Relaxed structures: amorphous Nb77Ta23 oxide

A learned potential made each cell by melting and quenching, and DFT then relaxed it at 0 K.

A cell of the glass, with its volume free (Nb22O70Ta6), relaxed in r2SCAN+rVV10:
98
Lattice="11.3481 0 0 0 11.3481 0 0 0 11.3481" pbc="T T T"
O 3.389 1.108 0.015
O 10.282 4.556 0.066
O 1.036 1.857 0.238
O 5.94 2.148 0.429
O 0.259 8.504 0.484
O 3.264 7.851 0.656
O 10.376 11.096 0.936
O 3.445 3.464 1.014
O 7.298 4.354 0.999
O 5.752 6.77 0.956
Nb 1.5 7.231 0.997
Ta 7.766 2.367 1.163
Nb 4.948 8.477 1.237
O 7.113 9.077 1.321
O 7.761 0.441 1.371
Nb 2.53 2.037 1.558
O 9.82 2.459 1.676
Nb 11.001 4.203 1.838
O 1.056 5.572 1.752
Nb 8.648 10.229 1.905
O 4.531 10.291 1.943
O 1.272 11.103 2.037
Nb 10.929 0.997 2.304
O 0.86 2.67 2.569
O 1.602 8.062 2.733
O 10.41 9.326 2.842
O 9.977 4.873 3.012
O 3.334 1.305 3.125
O 7.647 2.658 3.194
O 4.636 7.981 3.213
O 9.531 0.399 3.285
Ta 1.021 9.724 3.312
O 8.027 9.613 3.614
Nb 4.345 11.11 3.569
O 5.962 0.658 3.666
O 0.575 0.465 4.228
O 2.705 9.973 4.21
Ta 9.507 8.926 4.629
Nb 7.046 1.832 4.743
O 9.212 7.232 4.689
Nb 4.175 8.231 4.997
O 0.18 9.184 5.081
O 4.976 10.032 5.103
O 5.433 2.599 5.349
O 2.382 7.511 5.342
O 7.604 0.145 5.618
Nb 1.044 0.877 5.949
O 5.137 6.981 5.93
O 3.124 0.817 6.028
O 1.268 2.735 6.079
O 7.549 2.624 6.543
O 9.058 9.486 6.518
O 10.565 0.731 6.565
Ta 1.482 8.605 6.59
O 3.491 9.053 6.914
O 1.475 10.51 6.94
O 6.481 8.835 6.956
O 3.844 3.509 7.135
O 11.082 7.63 7.067
Nb 5.872 3.228 7.174
O 6.226 5.011 7.221
Nb 7.283 10.544 7.177
Nb 3.774 10.914 7.242
O 5.615 0.023 7.517
Nb 6.415 6.961 7.504
O 8.306 6.961 7.593
Ta 2.156 3.27 7.752
O 1.484 4.972 8.039
Nb 9.584 8.302 8.022
O 8.271 0.433 8.349
O 1.101 1.538 8.259
O 1.786 7.826 8.319
Nb 10.055 0.911 8.356
O 9.97 2.791 8.561
O 10.377 10.134 8.678
O 3.238 0.104 8.88
O 10.298 5.505 8.871
Nb 0.621 6.453 8.95
O 5.513 2.484 8.952
O 7.915 9.248 8.962
O 5.996 7.052 9.26
O 2.794 2.765 9.546
O 7.654 4.719 9.616
O 10.639 8.013 9.645
Nb 9.374 4.097 9.825
O 10.95 0.608 10.044
Nb 1.7 0.882 10.055
O 1.431 10.395 10.476
Nb 4.584 2.703 10.61
O 5.025 4.556 10.599
O 1.336 6.264 10.589
Ta 10.891 9.913 10.602
Nb 7.332 8.631 10.68
O 8.571 2.52 10.837
O 5.471 9.134 10.85
O 8.003 6.947 10.927
Nb 6.582 5.509 11.136
O 9.022 9.514 11.296

A cell of the glass, with its volume free (Nb22O70Ta6), relaxed in r2SCAN+rVV10:
98
Lattice="11.4484 0 0 0 11.4484 0 0 0 11.4484" pbc="T T T"
O 10.761 9.235 0
O 0.366 0.502 0.056
O 4.979 6.985 0.175
O 7.038 9.054 0.206
Nb 4.39 11.341 0.157
O 10.113 2.538 0.338
Ta 1.401 5.689 0.307
O 3.887 9.496 0.339
O 6.827 5.254 0.489
Ta 4.845 5.13 0.782
O 5.08 3.181 0.936
O 2.948 5.015 1.283
O 0.701 7.195 1.418
O 3.116 0.286 1.619
O 5.601 0.618 1.588
Nb 10.453 3.913 1.596
Nb 1.295 0.584 1.702
O 1.534 2.487 1.73
O 9.095 5.087 1.781
Nb 11.31 8.714 1.923
O 1.095 10.041 1.859
O 7.276 7.244 1.962
Nb 7.729 9.239 1.981
O 0.667 4.788 2.085
O 9.453 8.55 2.285
O 8.438 11.022 2.328
Nb 5.536 2.261 2.499
O 5.385 5.409 2.624
O 7.074 3.375 2.726
Nb 7.323 5.337 2.654
Nb 2.207 3.709 3.107
O 10.319 3.039 3.236
O 0.342 0.674 3.321
O 3.888 2.823 3.333
O 6.716 9.646 3.479
O 11.408 8.716 3.996
O 6.322 1.166 4.082
Nb 7.642 11.371 4.063
O 2.602 5.355 4.175
O 8.04 5.688 4.301
O 1.239 2.957 4.409
O 9.251 0.961 4.577
Nb 10.9 1.791 4.655
O 10.49 6.332 5.474
Nb 11.09 8.116 5.687
O 7.818 10.529 5.73
O 0.39 0.434 5.926
Ta 2.567 5.927 5.939
O 1.396 7.331 6.111
Nb 8.677 6.071 6.182
O 9.197 8.39 6.16
O 10.729 2.689 6.361
O 6.926 6.705 6.388
O 4.183 6.643 6.458
O 8.609 4.282 6.746
O 2.092 4.558 7.092
O 0.131 9.395 7.157
Ta 8.032 9.56 7.355
O 2.817 10.975 7.365
Nb 0.949 11.141 7.458
O 6.418 8.746 7.661
O 5.66 4.89 7.8
Ta 5.632 6.928 7.787
Nb 9.835 3.366 7.944
O 9.155 6.518 8.019
O 7.515 11.2 8.175
O 5.315 1.434 8.314
O 1.708 1.487 8.303
O 11.288 4.672 8.25
O 3.456 2.996 8.575
Nb 3.593 0.807 8.701
O 9.123 1.775 8.707
Ta 1.489 3.523 8.668
O 4.156 7.828 8.833
O 9.298 9.257 8.794
Nb 5.258 3.564 8.991
O 11.162 11.234 9.045
O 11.316 2.589 9.362
O 11.309 7.34 9.425
O 9.008 4.331 9.456
O 6.56 6.783 9.453
Nb 7.321 0.942 9.588
Nb 11.024 9.16 9.633
O 1.587 9.425 9.557
O 4.007 10.573 9.61
Nb 9.873 5.959 9.689
O 6.82 2.787 9.78
O 1.843 4.428 10.23
Nb 3.2 8.669 10.173
O 4.632 4.643 10.312
Nb 10.435 1.218 10.396
O 3.49 1.265 10.617
O 6.116 0.111 10.681
O 8.782 0.376 10.737
O 8.828 6.904 10.881
O 2.305 7.108 10.867
O 11.049 5.172 11.265
Nb 6.894 7.136 11.298

A cell of the glass, with its volume free (Nb21O70Ta7), relaxed in r2SCAN+rVV10:
98
Lattice="11.0424 0 0 0 11.0424 0 0 0 11.0424" pbc="T T T"
O 7.563 5.289 0.03
O 9.267 7.159 0.166
O 2.351 4.702 0.266
O 7.403 2.511 0.412
Nb 0.4 4.29 0.636
Nb 3.928 3.905 0.755
O 3.393 8.171 0.759
O 4.963 5.466 0.947
O 0.445 9.163 0.899
O 3.014 2.039 1.093
O 6.622 7.733 1.076
Ta 10.184 10.697 1.125
Nb 1.599 7.798 1.208
O 9.55 1.418 1.288
O 5.294 10.245 1.296
O 8.289 9.887 1.493
Ta 6.717 5.86 1.615
O 1.025 0.584 1.734
O 0.607 6.128 1.7
O 9.777 4.161 1.754
Nb 8.37 2.641 2.263
O 1.221 3.511 2.522
O 7.245 1.083 2.567
O 4.223 3.703 2.646
O 6.917 3.978 2.556
Nb 6.633 10.387 2.568
O 8.213 6.228 2.784
Nb 1.656 1.845 3.043
Nb 10.042 5.894 3.035
O 1.943 8.236 2.99
O 10.268 10.342 2.994
O 5.668 6.093 3.497
O 10.321 7.729 3.537
O 4.397 8.511 3.492
O 7.223 8.842 3.664
O 3.238 1.485 3.961
O 9.071 2.415 3.95
Nb 5.345 4.008 4.134
O 5.625 10.783 4.111
Ta 5.928 7.724 4.435
O 10.275 5.058 4.524
O 0.52 1.621 4.593
Nb 10.309 9.265 4.57
O 5.654 2.321 4.714
Nb 2.865 8.549 4.668
O 0.984 9.333 5.131
Nb 4.506 0.704 5.259
O 3.928 4.483 5.32
O 2.554 6.817 5.286
O 9.233 10.943 5.259
O 6.811 4.612 5.413
Ta 9.91 1.554 5.545
O 3.353 10.3 5.465
O 7.127 7.236 5.856
O 4.664 8.211 5.861
O 9.476 8.367 6.093
O 8.763 2.833 6.497
O 6.044 0.229 6.694
Nb 3.068 5.527 6.703
O 3.909 1.68 6.849
Nb 7.544 4.123 6.992
Nb 8.163 7.864 7.32
O 10.498 1.031 7.378
O 1.355 5.96 7.539
O 4.497 6.294 7.496
O 6.403 8.791 7.633
O 8.226 5.811 7.652
O 2.546 8.343 7.669
O 6.05 3.364 7.88
Ta 4.43 8.308 7.864
O 3.168 4.045 7.973
O 8.513 9.853 8.007
O 0.212 9.487 8.243
Nb 6.602 10.706 8.328
Nb 4.119 2.541 8.441
O 10.003 7.191 8.486
Nb 0.855 7.539 8.471
Nb 10.122 10.801 8.72
O 4.526 10.04 8.76
O 8.037 1.025 9.03
O 8.256 3.875 9.097
O 5.589 1.2 9.188
O 7.696 7.481 9.349
O 2.678 1.752 9.365
Nb 7.022 2.518 9.726
Nb 8.854 5.801 9.69
O 4.675 7.72 9.666
O 10.523 5.054 10.178
O 1.351 7.311 10.172
O 6.534 9.701 10.195
O 0.161 0.328 10.324
O 4.96 3.299 10.297
O 9.355 9.89 10.453
Ta 4.556 9.335 10.746
O 3.006 10.498 10.779
Nb 1.955 0.996 10.921
O 0.68 2.681 10.983
Ta 8.004 8.547 10.986
